Relaxed surfaces of LaSr2AlO5 (P21/c)

Miller indices refer to the conventional cell with roughly a = 6.9 Å, b = 6.9 Å, c = 11.1 Å, beta = 90.3°. A slab's termination, or an adsorbate's site, needn't be the most stable one. Unless it was free, the lattice is the bulk crystal's, which may come from another functional.

A (100) slab (8 Al, 8 La, 40 O and 16 Sr atoms), relaxed in r2SCAN:
72
Lattice="6.8984 0 0 0 11.0541 0 0 0 28.5306" pbc="T T F"
Sr 3.055 3.303 7.85
Sr 0.394 8.83 7.85
O 0.156 0.191 8.17
O 3.293 5.718 8.17
O 0.71 4.41 8.357
O 2.739 9.937 8.357
Al 1.621 0.017 9.104
Al 1.829 5.544 9.104
Sr 4.898 0.095 9.179
Sr 5.449 5.622 9.179
O 4.927 3.106 9.256
O 5.421 8.633 9.256
O 2.416 1.542 9.501
O 1.034 7.069 9.501
La 0.318 2.824 10.169
La 3.131 8.351 10.169
O 2.305 4.519 10.485
O 1.144 10.046 10.485
O 5.793 1.223 11.346
La 3.722 2.82 11.331
O 4.555 6.75 11.346
La 6.626 8.347 11.331
O 6.312 4.517 11.627
O 4.036 10.044 11.627
O 1.668 2.4 12.432
O 1.781 7.927 12.432
Al 5.147 0.049 12.488
Al 5.201 5.576 12.488
Sr 1.676 5.445 12.707
Sr 1.773 10.972 12.707
O 4.078 4.444 13.248
O 6.269 9.971 13.248
O 4.336 1.132 13.61
O 6.012 6.659 13.61
Sr 6.416 2.747 13.719
Sr 3.932 8.274 13.719
Sr 2.967 2.769 14.811
Sr 0.482 8.296 14.811
O 0.886 4.384 14.921
O 2.563 9.911 14.921
O 0.629 1.072 15.283
O 2.82 6.599 15.283
Sr 5.125 0.071 15.823
Sr 5.223 5.598 15.823
Al 1.697 5.467 16.042
Al 1.752 10.994 16.042
O 5.117 3.116 16.099
O 5.23 8.643 16.099
O 2.862 0.999 16.904
O 0.587 6.526 16.904
La 0.272 2.696 17.2
O 2.344 4.293 17.185
La 3.177 8.223 17.2
O 1.106 9.82 17.185
O 5.754 0.997 18.045
O 4.593 6.524 18.045
La 3.767 2.693 18.362
La 6.58 8.22 18.362
O 5.865 3.975 19.03
O 4.483 9.502 19.03
O 1.478 2.41 19.275
O 1.972 7.937 19.275
Sr 1.449 5.421 19.352
Al 5.07 5.499 19.426
Sr 2 10.948 19.352
Al 5.278 11.026 19.426
O 4.16 1.106 20.174
O 6.188 6.633 20.174
O 3.605 5.325 20.361
O 6.743 10.852 20.361
Sr 6.505 2.213 20.681
Sr 3.843 7.741 20.681

A (100) slab (8 Al, 8 La, 40 O and 16 Sr atoms), relaxed in r2SCAN:
72
Lattice="6.8984 0 0 0 11.0541 0 0 0 30.3629" pbc="T T F"
Sr 6.391 2.75 8.188
Sr 3.956 8.277 8.188
O 0.542 4.572 9.098
O 2.908 10.099 9.098
O 0.368 0.879 9.231
O 3.081 6.406 9.231
Al 1.758 5.494 9.987
Al 1.691 11.021 9.987
O 5.18 2.915 10.081
O 5.168 8.442 10.081
Sr 5.026 0.005 10.283
Sr 5.321 5.532 10.283
O 2.577 1.145 11
O 0.872 6.672 11
O 2.439 4.376 11.195
O 1.01 9.903 11.195
La 0.566 2.697 11.296
La 2.883 8.224 11.296
La 3.879 2.778 12.16
La 6.469 8.305 12.16
O 5.939 1.151 12.365
O 4.409 6.678 12.365
O 6.163 4.398 12.523
O 4.184 9.925 12.523
O 1.664 2.551 13.394
O 1.785 8.078 13.394
Sr 1.645 5.457 13.482
Al 5.162 5.52 13.468
Sr 1.804 10.984 13.482
Al 5.185 11.047 13.468
O 4.037 4.402 14.205
O 6.31 9.929 14.205
O 4.272 1.08 14.486
O 6.076 6.607 14.486
Sr 6.35 2.745 14.727
Sr 3.998 8.272 14.727
Sr 2.9 2.771 15.636
Sr 0.549 8.298 15.636
O 0.823 4.436 15.876
O 2.626 9.963 15.876
O 0.588 1.114 16.158
O 2.861 6.641 16.158
Sr 5.094 0.06 16.881
Al 1.736 5.523 16.895
Sr 5.253 5.587 16.881
Al 1.713 11.05 16.895
O 5.113 2.966 16.969
O 5.234 8.493 16.969
O 2.714 1.119 17.84
O 0.735 6.646 17.84
O 2.49 4.366 17.998
O 0.959 9.893 17.998
La 0.43 2.738 18.203
La 3.019 8.265 18.203
La 4.015 2.819 19.067
La 6.332 8.346 19.067
O 5.889 1.141 19.168
O 4.459 6.668 19.168
O 6.027 4.371 19.362
O 4.321 9.898 19.362
Sr 1.577 5.511 20.08
Sr 1.872 11.038 20.08
O 1.731 2.602 20.282
O 1.718 8.129 20.282
Al 5.207 0.022 20.376
Al 5.14 5.549 20.376
O 3.818 4.638 21.132
O 6.53 10.165 21.132
O 3.991 0.944 21.265
O 6.357 6.471 21.265
Sr 2.942 2.766 22.175
Sr 0.507 8.293 22.175

A (011) slab (8 Al, 8 La, 40 O and 16 Sr atoms), relaxed in r2SCAN:
72
Lattice="6.9034 0 0 0.0057 13.03 0 0 0 27.5425" pbc="T T F"
O 5.327 0.267 8.329
O 6.794 5.19 8.498
O 3.333 10.32 8.565
Sr 3.15 1.006 8.853
O 4.391 3.171 9.099
La 6.408 7.439 9.093
O 0.583 9.606 9.209
Sr 5.45 11.163 9.286
Al 5.349 4.618 9.357
O 4.333 6.104 9.41
Al 1.879 10.87 9.362
O 1.227 12.52 9.424
Sr 2.102 4.684 9.526
La 6.485 1.516 9.582
Sr 3.113 8.261 9.884
O 1.647 2.487 10.411
O 1.105 6.886 10.66
O 5.314 8.42 10.947
O 5.95 4.253 10.993
O 4.029 0.361 11.072
O 2.355 10.506 11.059
Sr 3.931 2.793 11.83
O 5.98 11.337 11.899
La 0.475 9.415 11.964
Sr 1.783 12.848 12.049
O 6.413 1.157 12.091
O 2.76 5.002 12.095
Sr 5.065 6.225 12.342
Al 1.72 6.413 12.272
Al 5.218 12.894 12.269
La 0.441 3.326 12.61
O 2.492 7.925 12.726
Sr 3.904 9.98 12.807
O 0.536 5.825 13.431
O 2.331 2.028 13.658
O 5.308 3.722 13.79
O 1.595 10.887 13.752
O 4.572 12.58 13.885
O 6.368 8.783 14.112
Sr 3 4.629 14.736
O 4.412 6.683 14.816
La 6.462 11.282 14.932
Sr 1.838 8.383 15.2
Al 1.685 1.714 15.274
Al 5.183 8.195 15.27
O 4.143 9.607 15.447
O 0.485 0.421 15.452
Sr 5.12 1.761 15.493
O 0.923 3.271 15.643
La 6.428 5.194 15.579
Sr 2.973 11.815 15.712
O 2.868 1.218 16.47
O 4.549 4.102 16.483
O 0.954 10.356 16.549
O 1.59 6.188 16.596
O 5.798 7.723 16.882
O 5.257 12.122 17.131
Sr 3.79 6.347 17.658
La 0.413 0.062 17.961
Sr 4.802 9.925 18.016
O 5.676 2.088 18.119
O 2.571 8.504 18.133
Al 5.024 3.739 18.181
Al 1.554 9.991 18.186
Sr 1.454 3.446 18.257
O 6.32 5.003 18.334
La 0.496 7.17 18.449
O 2.513 11.438 18.444
Sr 3.748 0.573 18.69
O 3.57 4.289 18.977
O 0.11 9.418 19.044
O 1.57 1.312 19.213

A (11-1) slab (12 Al, 12 La, 60 O and 24 Sr atoms), relaxed in r2SCAN:
108
Lattice="9.7593 0 0 -4.8792 12.0816 0 0 0 29.1241" pbc="T T F"
Al 7.331 2.018 8.215
O 7.732 3.645 8.279
Sr 0.141 8.276 8.363
Sr 2.556 5.347 8.493
O -1.888 9.632 8.497
O 8.639 0.996 8.603
O 5.81 1.339 8.558
O -0.086 5.99 8.883
O 4.87 5.108 9.141
La -0.726 11.743 9.133
Sr -4.205 11.516 9.172
La 7.207 5.597 9.347
O 2.509 1.172 9.443
O 2.396 7.526 9.352
O 1.198 10.158 9.609
Sr 0.001 2.89 10.079
Al -2.307 9.02 10.117
Al 2.482 9.074 10.194
O 3.889 10.092 10.231
Sr 4.71 2.951 10.301
O 6.338 7.698 10.38
La 7.347 0.064 10.595
O 2.11 4.309 10.606
O -0.831 8.245 10.759
O -2.64 10.529 10.956
Sr 4.31 6.64 11.118
La 0.634 6.446 11.227
O 4.871 0.24 11.258
O -0.056 0.69 11.321
O 7.135 2.391 11.388
O -1.217 4.894 11.382
O 2.143 8.486 11.845
Sr 2.406 0.705 11.888
O 5.916 4.983 12.028
Al 7.305 3.942 12.218
Al 2.369 3.965 12.328
Sr -0.048 9.979 12.398
Sr 4.994 10.088 12.434
O 3.678 2.854 12.683
Sr -2.434 7.153 12.773
O 2.588 11.503 12.864
O 1.002 3.105 13.042
O 2.629 5.562 13.006
O 4.825 7.698 13.395
Sr 5.556 1.451 13.462
La 9.047 1.452 13.508
O 0.036 7.069 13.514
O -2.315 9.406 13.809
O 7.598 3.465 13.894
La 2.41 7.702 14.047
O -3.787 11.971 14.071
O 3.782 0.014 14.343
Sr 4.902 4.995 14.344
Al 2.404 10.955 14.524
Al -2.421 10.973 14.6
Sr -0.04 4.851 14.78
O 1.08 9.832 14.781
La 2.452 2.144 15.077
O 3.77 9.957 15.053
O 7.024 6.381 15.23
O 7.177 0.44 15.315
O 4.826 2.777 15.61
La 5.574 8.395 15.617
O 0.037 2.148 15.729
Sr -0.694 8.395 15.662
O 2.233 4.284 16.118
O 3.86 6.741 16.082
O -2.605 10.425 16.26
Sr 7.296 2.693 16.351
O 1.184 6.992 16.441
Sr 4.748 11.839 16.69
Sr 0.031 11.949 16.726
Al 2.493 5.881 16.796
Al 7.316 5.904 16.906
O -1.054 4.863 17.096
Sr 2.456 9.142 17.236
O 2.719 1.36 17.279
O 6.079 4.952 17.742
O -2.273 7.455 17.736
O 4.918 9.156 17.803
La 4.228 3.4 17.897
O -0.009 9.606 17.866
Sr 0.552 3.206 18.007
O 2.623 11.398 18.168
O 5.693 1.601 18.365
O 2.752 5.537 18.518
La -2.485 9.782 18.529
O 8.283 2.148 18.744
Sr 0.152 6.895 18.823
Al 2.38 0.773 18.93
O -3.906 11.835 18.893
Al 7.169 0.826 19.007
Sr 4.861 6.956 19.045
O -1.216 11.77 19.515
O 2.353 8.675 19.681
O 2.466 2.321 19.772
La 7.415 4.25 19.777
O -0.008 4.739 19.983
La 0.709 10.184 19.991
Sr 4.187 10.412 19.952
O 4.948 3.857 20.241
O 5.982 8.85 20.521
O 6.75 0.214 20.627
Sr 2.306 4.499 20.631
O -0.948 8.508 20.566
Sr 4.721 1.57 20.761
O 6.889 6.201 20.845
Al -2.469 7.828 20.909
